Relaxed structures from a DFT study of these cases:
- an O dangling bond (backed by two Hf) with Cl in place of the O near the interface of amorphous HfO2 on monolayer WSe2
- an O dangling bond (backed by two Hf) near the interface of amorphous HfO2 on monolayer WSe2

They can include metastable forms and reference structures, such as a clean host or a free molecule. Learned potentials proposed many of the starting structures, and made any amorphous part.

A periodic cell (H7Hf50O104Se32W16, charge -1), relaxed in r2SCAN+rVV10:
209
Lattice="13.1978 0 0 0 11.4296 0 0 0 20.1295" pbc="T T T"
Se 7.001 3.515 1.544
Se 8.675 6.405 1.54
Se 2.041 0.655 1.636
Se 5.339 0.687 1.61
Se 8.688 0.666 1.559
Se 11.983 0.669 1.605
Se 0.415 3.522 1.604
Se 3.673 3.494 1.619
Se 10.351 3.515 1.562
Se 2.045 6.389 1.612
Se 5.309 6.38 1.568
Se 11.991 6.378 1.589
Se 0.416 9.239 1.611
Se 3.669 9.276 1.625
Se 7.031 9.268 1.567
Se 10.342 9.254 1.579
W 8.678 2.58 3.21
W 7.014 5.435 3.188
W 10.322 5.428 3.217
W 5.356 8.311 3.213
W 8.676 8.305 3.222
W 7.032 11.167 3.236
W 2.04 2.558 3.295
W 5.361 2.596 3.259
W 11.961 2.573 3.269
W 0.408 5.429 3.276
W 3.678 5.417 3.257
W 2.057 8.283 3.288
W 11.963 8.278 3.261
W 0.406 11.134 3.301
W 3.703 11.154 3.298
W 10.322 11.152 3.255
Se 5.363 6.39 4.84
Se 5.398 0.698 4.935
Se 8.672 0.693 4.905
Se 11.948 0.673 4.949
Se 3.694 3.526 4.934
Se 10.295 3.541 4.902
Se 7.049 3.554 4.867
Se 8.656 6.381 4.856
Se 11.941 6.374 4.931
Se 3.733 9.228 4.939
Se 7.016 9.248 4.885
Se 10.307 9.241 4.92
Se 2.053 0.656 4.976
Se 0.391 3.534 4.951
Se 2.053 6.373 4.952
Se 0.402 9.219 4.957
H 6.056 6.66 6.997
O 5.452 3.444 7.276
H 8.521 7.128 7.293
H 0.374 0.331 7.556
O 3.716 6.161 7.659
O 0.126 10.832 7.712
O 0.919 2.06 7.762
O 10.944 2.486 7.827
O 6.342 6.274 7.838
O 8.437 7.825 7.958
Hf 5.933 1.746 8.133
O 2.835 9.388 8.129
O 4.004 0.949 8.26
O 7.951 1.357 8.461
O 13.036 5.015 8.45
O 1.044 7.651 8.535
Hf 12.665 3.137 8.622
Hf 4.901 4.828 8.612
Hf 3.049 7.463 8.91
O 11.938 8.636 8.888
O 6.009 11.126 8.949
O 10.665 6.388 9.028
Hf 2.384 1.893 9.069
O 3.15 3.786 9.123
Hf 0.655 9.623 9.121
Hf 10.026 8.261 9.306
O 5.028 8.488 9.293
Hf 4.048 10.463 9.271
Hf 9.898 2.027 9.369
Hf 12.748 6.663 9.544
Hf 6.855 7.492 9.45
O 8.734 3.762 9.603
O 5.773 2.857 9.749
O 9.855 11.239 9.728
O 2.09 11.397 9.779
O 8.122 9.21 9.872
Hf 7.787 11.229 9.882
O 0.826 2.928 10.226
O 6.372 5.538 10.152
O 11.754 1.346 10.263
O 11.273 3.638 10.333
O 3.906 6.021 10.26
Hf 9.911 5.183 10.595
O 2.255 9.072 10.598
O 1.453 6.158 10.654
O 8.767 7.021 10.709
O 13.052 10.595 10.921
Hf 7.254 3.333 11.007
Hf 2.359 4.367 10.982
O 8.338 1.461 11.099
O 3.151 2.08 11.115
O 13.099 8.068 11.158
O 10.485 8.985 11.214
O 4.276 10.76 11.347
Hf 11.162 11.114 11.337
O 11.562 6.073 11.395
O 6.37 7.857 11.576
O 7.046 10.508 11.693
Hf 12.645 2.649 11.815
Hf 1.703 10.994 11.815
Hf 5.174 6.087 11.862
Hf 1.715 7.734 12.049
O 8.856 4.331 12.117
Hf 8.434 8.746 12.061
Hf 4.374 1.286 12.416
O 6.271 1.944 12.352
O 0.898 4.166 12.42
O 3.757 4.652 12.394
O 6.335 4.488 12.496
O 3.803 7.81 12.461
Hf 11.705 7.66 12.638
Hf 5.262 9.37 12.595
O 0.742 1.231 12.668
O 11.243 1.243 12.738
O 9.358 10.668 12.875
Hf 7.623 0.532 13.125
O 1.352 9.49 13.149
O 11.778 3.718 13.345
O 2.942 0.161 13.354
O 0.453 7.072 13.548
O 9.738 8.043 13.49
O 5.592 11.296 13.62
O 7.14 8.937 13.707
O 11.901 9.533 13.66
O 8.555 2.248 13.812
Hf 7.839 4.226 13.909
O 3.681 2.465 13.993
Hf 0.047 5.046 14.125
O 7.977 6.227 14.085
O 5.211 6.307 14.053
Hf 10.527 2.405 14.249
O 11.453 6.208 14.16
Hf 4.272 4.354 14.415
Hf 1.866 1.534 14.455
O 2.664 5.576 14.605
O 4.783 8.998 14.625
Hf 10.224 10.035 14.768
O 0.674 3.118 14.857
Hf 0.341 9.418 15.032
O 6.231 3.871 15.063
O 9.598 4.266 15.136
Hf 9.752 6.495 15.141
Hf 6.625 7.524 15.068
O 7.698 11.342 15.111
Hf 3.48 7.282 15.245
O 10.217 0.652 15.298
O 1.22 11.241 15.442
Hf 5.625 10.726 15.553
O 2.035 8.582 15.773
O 10.146 8.355 15.929
O 11.926 10.309 16.023
O 11.496 2.599 16.102
O 13.151 5.19 16.158
O 7.938 6.837 16.428
O 5.179 7.101 16.399
O 2.288 2.076 16.481
O 4.219 3.983 16.532
O 6.062 1.135 16.629
O 6.671 9.339 16.59
O 12.866 8.014 16.84
O 4.008 11.063 16.808
Hf 8.307 0.776 16.927
O 8.126 2.86 16.871
Hf 0.234 3.221 16.904
Hf 11.395 0.576 17.135
Hf 6.189 3.39 17.06
O 10.199 5.844 17.091
O 2.94 6.586 17.079
O 9.611 10.604 17.172
Hf 10.086 3.729 17.252
Hf 1.946 0.149 17.407
O 0.082 1.186 17.6
Hf 1.671 8.006 17.831
Hf 10.817 8.905 17.78
Hf 12.365 6.125 17.906
O 9.964 1.688 17.992
O 6.445 5.134 18.038
Hf 3.211 3.114 18.084
O 11.892 4.099 18.17
Hf 4.732 6.476 18.221
Hf 8.166 6.431 18.308
O 1.386 9.952 18.315
Hf 5.083 0.498 18.412
O 1.417 3.768 18.377
O 7.309 0.055 18.529
Hf 7.089 9.428 18.539
O 8.869 8.365 18.591
O 5.229 2.574 18.655
O 11.739 10.546 18.704
O 3.116 1.123 18.79
O 9.002 4.574 18.924
O 0.798 6.614 18.886
O 11.27 7.414 18.942
O 6.456 7.496 18.899
O 3.599 8.084 18.928
H 12.682 10.425 18.922
O 3.625 4.971 19.143
H 2.703 5.286 19.238
H 4.102 8.915 19.154
O 5.267 10.09 19.162
H 8.467 3.986 19.474

A periodic cell (H7Hf50O104Se32W16, net moment 1 μB), relaxed in r2SCAN+rVV10:
209
Lattice="13.1978 0 0 0 11.4296 0 0 0 20.1295" pbc="T T T"
Se 8.672 6.394 1.548
Se 2.048 0.644 1.637
Se 11.985 0.649 1.611
Se 5.342 0.672 1.627
Se 8.685 0.653 1.562
Se 0.415 3.51 1.61
Se 3.68 3.48 1.623
Se 7.004 3.501 1.552
Se 10.352 3.504 1.572
Se 2.055 6.38 1.612
Se 5.313 6.365 1.584
Se 11.992 6.361 1.594
Se 0.418 9.228 1.617
Se 10.342 9.239 1.589
Se 3.674 9.257 1.63
Se 7.034 9.253 1.575
W 8.68 2.563 3.219
W 7.02 5.415 3.201
W 10.314 5.423 3.226
W 5.363 8.306 3.224
W 8.678 8.289 3.235
W 7.039 11.148 3.247
W 2.038 2.548 3.3
W 11.966 2.549 3.276
W 5.367 2.593 3.272
W 0.428 5.426 3.281
W 3.674 5.392 3.268
W 2.05 8.269 3.298
W 11.968 8.257 3.268
W 0.421 11.125 3.309
W 3.7 11.131 3.306
W 10.313 11.146 3.262
Se 5.362 6.373 4.846
Se 5.397 0.681 4.938
Se 8.672 0.681 4.921
Se 3.698 3.508 4.95
Se 7.053 3.539 4.886
Se 10.3 3.529 4.907
Se 8.656 6.368 4.874
Se 11.945 6.357 4.938
Se 7.021 9.234 4.904
Se 10.312 9.229 4.926
Se 2.058 0.648 4.987
Se 11.951 0.656 4.958
Se 0.393 3.523 4.955
Se 2.058 6.362 4.97
Se 0.401 9.209 4.968
Se 3.732 9.211 4.952
H 6.007 6.705 7.025
O 5.452 3.447 7.264
H 8.519 7.103 7.323
H 0.377 0.337 7.564
O 3.712 6.166 7.651
O 0.134 10.83 7.683
O 0.912 2.068 7.751
O 10.944 2.487 7.82
O 6.332 6.289 7.835
O 8.434 7.827 7.958
O 2.844 9.384 8.11
O 3.998 0.954 8.246
Hf 5.926 1.755 8.151
O 13.03 5.025 8.43
O 7.946 1.363 8.455
O 1.036 7.662 8.518
Hf 12.661 3.148 8.624
Hf 4.902 4.834 8.614
Hf 3.039 7.463 8.914
O 11.933 8.645 8.88
O 10.661 6.397 9.021
O 6.003 11.136 8.952
Hf 2.381 1.899 9.063
O 3.15 3.789 9.115
Hf 0.65 9.63 9.116
Hf 10.022 8.27 9.309
O 5.026 8.492 9.294
Hf 4.043 10.462 9.266
Hf 9.898 2.033 9.37
Hf 12.744 6.671 9.534
Hf 6.852 7.5 9.457
O 8.736 3.768 9.598
O 5.764 2.879 9.75
O 9.855 11.244 9.726
O 2.083 11.398 9.76
O 8.12 9.216 9.869
Hf 7.788 11.235 9.881
O 6.381 5.542 10.149
O 0.825 2.938 10.222
O 11.75 1.355 10.267
O 11.275 3.648 10.326
O 3.917 6.015 10.251
Hf 9.909 5.192 10.592
O 1.47 6.175 10.628
O 2.258 9.076 10.58
O 8.77 7.029 10.712
O 13.056 10.605 10.913
Hf 7.258 3.344 11.007
Hf 2.358 4.376 10.976
O 8.341 1.468 11.093
O 3.145 2.071 11.106
O 13.1 8.074 11.148
O 10.486 8.991 11.214
O 4.264 10.765 11.343
Hf 11.165 11.119 11.339
O 11.564 6.082 11.387
O 6.37 7.861 11.576
O 7.045 10.514 11.69
Hf 12.644 2.66 11.816
Hf 1.711 11.015 11.803
Hf 5.176 6.088 11.86
Hf 1.714 7.746 12.039
O 8.857 4.335 12.114
Hf 8.434 8.753 12.063
O 6.274 1.95 12.344
Hf 4.375 1.294 12.414
O 0.895 4.187 12.413
O 3.755 4.656 12.391
O 3.8 7.813 12.449
O 6.337 4.494 12.498
Hf 11.705 7.665 12.633
Hf 5.256 9.375 12.588
O 0.746 1.245 12.664
O 11.248 1.247 12.743
O 9.357 10.675 12.874
Hf 7.625 0.538 13.122
O 1.358 9.507 13.136
O 2.943 0.172 13.353
O 11.782 3.722 13.352
O 0.455 7.087 13.544
O 9.741 8.053 13.493
O 11.902 9.545 13.645
O 5.59 11.303 13.611
O 7.134 8.944 13.706
O 8.557 2.253 13.812
Hf 7.842 4.231 13.909
O 3.684 2.474 13.991
O 5.206 6.312 14.048
Hf 0.052 5.056 14.13
O 7.981 6.233 14.08
O 11.456 6.216 14.158
Hf 10.53 2.407 14.252
Hf 4.272 4.362 14.414
Hf 1.869 1.544 14.452
O 2.66 5.582 14.606
O 4.774 9.003 14.617
Hf 10.23 10.036 14.763
O 0.682 3.132 14.861
Hf 0.349 9.438 15.008
O 6.232 3.878 15.063
O 9.6 4.271 15.142
Hf 9.754 6.501 15.14
Hf 6.621 7.525 15.058
O 7.694 11.343 15.109
Hf 3.471 7.288 15.244
O 10.206 0.655 15.31
O 1.227 11.248 15.437
Hf 5.624 10.729 15.54
O 2.017 8.581 15.778
O 10.148 8.36 15.932
O 11.933 10.316 16.012
O 11.5 2.599 16.106
O 13.147 5.198 16.17
O 7.934 6.843 16.421
O 5.173 7.104 16.393
O 2.293 2.076 16.483
O 4.22 3.992 16.535
O 6.062 1.139 16.624
O 6.664 9.337 16.58
O 4.012 11.058 16.809
Hf 8.316 0.774 16.921
O 8.129 2.859 16.878
Hf 0.234 3.227 16.906
O 12.845 8.013 16.878
Hf 11.398 0.573 17.138
Hf 6.19 3.385 17.053
O 10.192 5.851 17.102
O 2.933 6.593 17.082
O 9.62 10.601 17.189
Hf 10.088 3.728 17.254
Hf 1.946 0.149 17.405
O 0.087 1.186 17.601
Hf 1.661 8.007 17.837
Hf 10.826 8.897 17.783
Hf 12.36 6.126 17.925
O 9.97 1.689 17.998
O 6.447 5.13 18.038
Hf 3.212 3.111 18.079
O 11.889 4.099 18.181
Hf 4.731 6.471 18.21
Hf 8.168 6.427 18.293
O 1.389 9.954 18.329
Hf 5.085 0.493 18.4
O 1.419 3.763 18.387
O 7.31 0.049 18.521
Hf 7.089 9.421 18.518
O 8.865 8.36 18.6
O 5.23 2.568 18.658
O 11.76 10.536 18.704
O 3.117 1.119 18.794
O 9 4.572 18.935
O 0.798 6.615 18.909
O 6.452 7.492 18.901
O 3.599 8.076 18.943
H 12.712 10.409 18.885
O 11.261 7.41 18.973
O 3.624 4.971 19.154
H 2.699 5.283 19.219
H 4.107 8.907 19.153
O 5.277 10.094 19.185
H 8.429 3.973 19.435

A periodic cell (H7Hf50O104Se32W16, charge -1), relaxed in HSE06+D3(BJ):
209
Lattice="13.1978 0 0 0 11.4296 0 0 0 20.1295" pbc="T T T"
Se 2.053 0.674 1.637
Se 5.349 0.705 1.617
Se 8.697 0.685 1.564
Se 11.994 0.686 1.607
Se 0.426 3.54 1.607
Se 3.687 3.516 1.625
Se 7.012 3.533 1.554
Se 10.361 3.533 1.568
Se 2.057 6.406 1.616
Se 5.321 6.396 1.58
Se 8.685 6.421 1.552
Se 12 6.396 1.592
Se 0.429 9.257 1.615
Se 3.68 9.292 1.629
Se 7.041 9.283 1.577
Se 10.351 9.27 1.585
W 5.372 2.615 3.25
W 8.687 2.597 3.203
W 10.333 5.445 3.21
W 7.025 5.452 3.184
W 5.366 8.328 3.208
W 8.686 8.321 3.215
W 11.974 8.296 3.25
W 7.043 11.184 3.226
W 10.332 11.17 3.243
W 2.054 2.577 3.282
W 11.973 2.59 3.257
W 0.419 5.447 3.264
W 3.691 5.436 3.251
W 2.068 8.3 3.278
W 0.418 11.153 3.287
W 3.713 11.171 3.287
Se 7.058 3.569 4.849
Se 5.376 6.41 4.824
Se 8.669 6.398 4.838
Se 2.063 0.677 4.948
Se 5.406 0.714 4.907
Se 8.682 0.71 4.881
Se 11.959 0.69 4.921
Se 3.705 3.543 4.91
Se 0.405 3.551 4.924
Se 10.307 3.557 4.879
Se 2.062 6.39 4.927
Se 11.953 6.392 4.905
Se 0.413 9.238 4.93
Se 3.742 9.247 4.915
Se 7.027 9.266 4.863
Se 10.319 9.259 4.894
H 6.1 6.608 6.988
O 5.438 3.443 7.277
H 8.528 7.128 7.292
H 0.369 0.301 7.574
O 3.745 6.16 7.626
O 0.127 10.805 7.726
O 0.914 2.055 7.775
O 10.938 2.481 7.831
O 6.362 6.252 7.844
O 8.444 7.821 7.956
Hf 5.93 1.752 8.134
O 2.834 9.415 8.126
O 4 0.958 8.273
O 13.023 5.007 8.439
O 7.945 1.349 8.459
Hf 12.657 3.134 8.62
Hf 4.886 4.824 8.61
O 1.077 7.622 8.585
Hf 3.101 7.492 8.849
O 11.945 8.594 8.891
O 6.003 11.141 8.949
O 10.656 6.367 9.032
Hf 2.376 1.894 9.082
O 3.139 3.793 9.142
Hf 0.649 9.594 9.136
Hf 10.026 8.236 9.31
O 5.036 8.5 9.254
Hf 4.046 10.482 9.274
Hf 9.885 2.025 9.364
Hf 6.852 7.492 9.446
O 8.719 3.749 9.614
Hf 12.753 6.633 9.562
O 5.781 2.866 9.741
O 9.842 11.245 9.731
O 2.1 11.401 9.808
O 8.124 9.206 9.867
Hf 7.781 11.224 9.879
O 0.808 2.916 10.23
O 6.316 5.558 10.157
O 11.73 1.341 10.275
O 11.264 3.632 10.329
O 3.847 6.076 10.255
Hf 9.903 5.17 10.59
O 2.248 9.068 10.609
O 1.356 6.082 10.74
O 8.756 7.017 10.698
O 13.035 10.588 10.914
Hf 7.243 3.315 11.025
Hf 2.333 4.341 11.006
O 8.322 1.451 11.098
O 3.154 2.101 11.12
O 13.096 8.066 11.164
O 10.477 8.984 11.213
O 4.301 10.754 11.344
Hf 11.146 11.112 11.334
O 11.54 6.078 11.392
O 6.356 7.867 11.561
O 7.062 10.501 11.698
Hf 12.634 2.616 11.823
Hf 1.674 10.955 11.829
Hf 5.145 6.101 11.858
Hf 1.71 7.699 12.036
O 8.826 4.34 12.107
Hf 8.437 8.747 12.06
Hf 4.361 1.27 12.41
O 6.259 1.926 12.35
O 3.744 4.675 12.39
O 0.897 4.082 12.461
O 6.31 4.481 12.505
O 3.799 7.814 12.484
Hf 11.711 7.647 12.644
Hf 5.269 9.367 12.606
O 0.72 1.195 12.676
O 11.236 1.224 12.748
O 9.358 10.659 12.887
Hf 7.617 0.526 13.129
O 1.344 9.45 13.161
O 2.925 0.157 13.337
O 11.747 3.697 13.33
O 0.452 7.003 13.516
O 9.742 8.05 13.499
O 5.585 11.286 13.622
O 7.142 8.927 13.697
O 11.918 9.501 13.684
O 8.55 2.251 13.794
Hf 7.837 4.235 13.906
O 3.672 2.462 13.98
O 5.229 6.314 14.049
Hf 0.008 5.008 14.116
O 7.983 6.226 14.1
O 11.438 6.197 14.156
Hf 10.512 2.389 14.258
Hf 1.856 1.537 14.447
Hf 4.302 4.343 14.4
O 2.721 5.562 14.632
O 4.806 8.994 14.638
Hf 10.249 10.015 14.763
O 0.631 3.083 14.871
O 6.248 3.866 15.073
O 9.586 4.255 15.139
Hf 6.628 7.53 15.072
Hf 0.355 9.417 15.056
O 7.673 11.361 15.117
Hf 9.749 6.493 15.152
Hf 3.5 7.276 15.246
O 10.207 0.636 15.303
O 1.234 11.24 15.444
Hf 5.623 10.734 15.563
O 2.052 8.574 15.772
O 10.165 8.349 15.94
O 11.928 10.313 16.025
O 11.472 2.59 16.114
O 13.138 5.173 16.145
O 7.947 6.866 16.433
O 5.192 7.092 16.403
O 2.284 2.072 16.474
O 4.237 3.957 16.521
O 6.663 9.359 16.609
O 6.068 1.134 16.653
O 12.9 8.008 16.822
O 4.017 11.075 16.821
Hf 8.299 0.77 16.94
O 8.126 2.849 16.888
Hf 0.217 3.215 16.914
Hf 11.384 0.568 17.14
Hf 6.192 3.391 17.068
O 10.18 5.829 17.092
O 2.96 6.603 17.089
O 9.607 10.605 17.185
Hf 10.078 3.72 17.268
Hf 1.946 0.16 17.406
O 0.073 1.183 17.594
Hf 1.68 8.01 17.829
Hf 10.783 8.911 17.799
Hf 12.373 6.135 17.886
O 9.957 1.679 18
O 6.449 5.142 18.033
Hf 3.212 3.115 18.07
O 11.889 4.108 18.165
Hf 4.735 6.484 18.227
Hf 8.162 6.434 18.306
O 1.385 9.956 18.299
Hf 5.085 0.503 18.425
O 1.422 3.763 18.365
O 7.308 0.049 18.546
O 8.859 8.371 18.611
Hf 7.072 9.429 18.559
O 5.226 2.576 18.657
O 11.745 10.537 18.704
O 3.117 1.133 18.786
O 8.992 4.581 18.938
O 0.793 6.621 18.873
O 11.266 7.408 18.921
O 6.459 7.491 18.912
O 3.604 8.086 18.945
H 12.691 10.407 18.884
O 3.631 4.967 19.137
H 2.713 5.278 19.23
H 4.103 8.911 19.169
O 5.264 10.097 19.181
H 8.464 4.006 19.5

A periodic cell (H7Hf50O104Se32W16, net moment 1 μB), relaxed in HSE06+D3(BJ):
209
Lattice="13.1978 0 0 0 11.4296 0 0 0 20.1295" pbc="T T T"
Se 2.075 0.647 1.643
Se 5.369 0.678 1.637
Se 8.71 0.658 1.575
Se 12.01 0.65 1.618
Se 0.443 3.513 1.627
Se 3.71 3.489 1.637
Se 7.03 3.504 1.574
Se 10.377 3.507 1.588
Se 2.084 6.376 1.63
Se 5.341 6.361 1.603
Se 8.697 6.39 1.57
Se 12.022 6.356 1.621
Se 0.447 9.228 1.628
Se 10.369 9.24 1.603
Se 3.7 9.255 1.634
Se 7.059 9.251 1.587
W 8.706 2.566 3.223
W 7.045 5.416 3.209
W 10.339 5.423 3.232
W 5.389 8.304 3.219
W 8.704 8.289 3.232
W 7.062 11.149 3.241
W 2.07 2.548 3.296
W 11.992 2.548 3.273
W 5.392 2.593 3.271
W 0.46 5.426 3.288
W 3.706 5.397 3.275
W 2.079 8.27 3.293
W 11.996 8.26 3.267
W 0.447 11.127 3.301
W 3.728 11.131 3.295
W 10.34 11.147 3.258
Se 5.392 6.382 4.84
Se 5.42 0.677 4.915
Se 8.696 0.678 4.903
Se 11.978 0.654 4.939
Se 0.424 3.518 4.939
Se 3.725 3.508 4.936
Se 7.075 3.537 4.879
Se 10.328 3.527 4.897
Se 8.683 6.372 4.865
Se 11.973 6.36 4.925
Se 0.432 9.212 4.949
Se 3.762 9.214 4.923
Se 7.045 9.236 4.883
Se 10.339 9.231 4.908
Se 2.087 0.646 4.964
Se 2.088 6.367 4.956
H 6.092 6.613 7.017
O 5.444 3.432 7.303
H 8.511 7.123 7.322
H 0.338 0.247 7.589
O 3.73 6.096 7.601
O 0.079 10.752 7.704
O 0.893 2.052 7.779
O 10.934 2.489 7.854
O 6.364 6.236 7.859
O 3.113 9.348 7.881
O 8.418 7.84 7.957
O 4.002 0.953 8.244
Hf 5.928 1.743 8.174
O 13.022 5.01 8.404
O 7.953 1.339 8.468
O 1.042 7.678 8.49
Hf 12.649 3.137 8.642
Hf 4.87 4.827 8.624
Hf 3.075 7.532 8.751
O 11.885 8.61 8.86
O 10.622 6.366 8.995
O 6.001 11.14 8.979
Hf 2.376 1.864 9.058
O 3.173 3.73 9.23
Hf 0.543 9.6 9.201
Hf 4.052 10.429 9.221
Hf 9.988 8.238 9.325
O 5.083 8.469 9.292
Hf 9.873 2.022 9.39
Hf 12.726 6.656 9.488
Hf 6.843 7.49 9.466
O 8.723 3.761 9.627
O 2.06 11.31 9.646
O 5.766 2.822 9.794
O 9.851 11.254 9.777
O 8.114 9.206 9.889
Hf 7.788 11.225 9.902
O 0.821 2.939 10.246
O 6.293 5.539 10.167
O 3.8 6.084 10.232
O 11.707 1.384 10.315
O 11.293 3.686 10.354
O 2.357 8.978 10.365
Hf 9.903 5.191 10.587
O 1.305 6.143 10.682
O 8.765 7.024 10.725
O 13.084 10.701 10.921
Hf 7.24 3.339 11.04
Hf 2.27 4.443 10.976
O 8.328 1.47 11.105
O 3.022 1.745 11.121
O 13.112 8.176 11.053
O 10.471 9.002 11.216
O 11.556 6.159 11.334
O 4.25 10.715 11.349
Hf 11.164 11.131 11.394
O 6.361 7.854 11.59
O 7.064 10.511 11.716
Hf 1.767 11.248 11.726
Hf 12.615 2.698 11.847
Hf 5.109 6.107 11.836
Hf 1.73 7.8 11.918
O 8.832 4.359 12.114
Hf 8.432 8.76 12.09
Hf 4.413 1.254 12.433
O 6.292 1.956 12.385
O 3.718 4.658 12.358
O 0.876 4.177 12.462
O 6.3 4.508 12.522
O 3.774 7.826 12.455
Hf 11.721 7.701 12.601
Hf 5.247 9.362 12.593
O 0.742 1.302 12.71
O 11.258 1.27 12.777
O 9.363 10.681 12.906
O 1.445 9.615 12.969
Hf 7.643 0.541 13.146
O 2.961 0.227 13.381
O 11.776 3.748 13.39
O 0.475 7.129 13.438
O 9.772 8.094 13.524
O 11.93 9.619 13.516
O 5.589 11.294 13.607
O 7.118 8.934 13.721
O 8.557 2.273 13.814
Hf 7.843 4.259 13.909
O 3.732 2.518 13.956
O 5.191 6.339 14.022
O 8.002 6.252 14.106
O 11.476 6.259 14.14
Hf 0.05 5.1 14.169
Hf 10.521 2.422 14.278
Hf 4.311 4.402 14.398
Hf 1.92 1.652 14.455
O 2.674 5.588 14.611
O 4.734 9.019 14.622
Hf 0.469 9.642 14.76
Hf 10.299 10.021 14.782
O 0.688 3.195 14.911
O 6.251 3.912 15.085
O 9.594 4.274 15.149
Hf 6.606 7.528 15.073
O 7.659 11.352 15.123
Hf 9.777 6.505 15.166
Hf 3.416 7.317 15.225
O 10.183 0.652 15.309
O 1.328 11.331 15.397
Hf 5.613 10.737 15.549
O 1.828 8.529 15.716
O 12.055 10.381 15.86
O 10.237 8.339 15.96
O 11.483 2.588 16.12
O 13.074 5.221 16.228
O 7.941 6.892 16.432
O 5.125 7.08 16.364
O 2.326 2.093 16.481
O 4.232 4.005 16.53
O 6.055 1.135 16.645
O 6.611 9.329 16.59
O 4.015 11.061 16.826
Hf 8.338 0.738 16.924
O 8.129 2.82 16.896
Hf 0.195 3.246 16.934
Hf 11.414 0.523 17.111
Hf 6.193 3.384 17.058
O 10.14 5.813 17.125
O 2.878 6.662 17.066
O 9.698 10.55 17.119
O 12.687 7.949 17.183
Hf 10.062 3.693 17.284
Hf 1.956 0.17 17.401
O 0.096 1.177 17.57
Hf 1.545 7.995 17.843
Hf 10.798 8.797 17.874
O 9.979 1.631 17.986
O 6.443 5.138 18.016
Hf 3.211 3.128 18.074
Hf 12.311 6.084 18.096
O 11.849 4.038 18.229
Hf 4.689 6.485 18.192
Hf 8.156 6.415 18.296
O 1.382 9.957 18.29
Hf 5.083 0.504 18.41
O 1.408 3.744 18.396
Hf 7.016 9.392 18.539
O 7.331 11.428 18.506
O 8.802 8.368 18.626
O 11.802 10.462 18.645
O 5.22 2.578 18.658
O 3.117 1.133 18.788
H 12.761 10.329 18.771
O 6.405 7.464 18.907
O 3.549 8.063 18.95
O 8.96 4.546 18.956
O 0.798 6.582 18.992
O 3.594 4.99 19.14
O 11.078 7.265 19.105
H 2.673 5.3 19.226
H 4.029 8.889 19.18
O 5.25 10.118 19.217
H 8.39 3.967 19.469
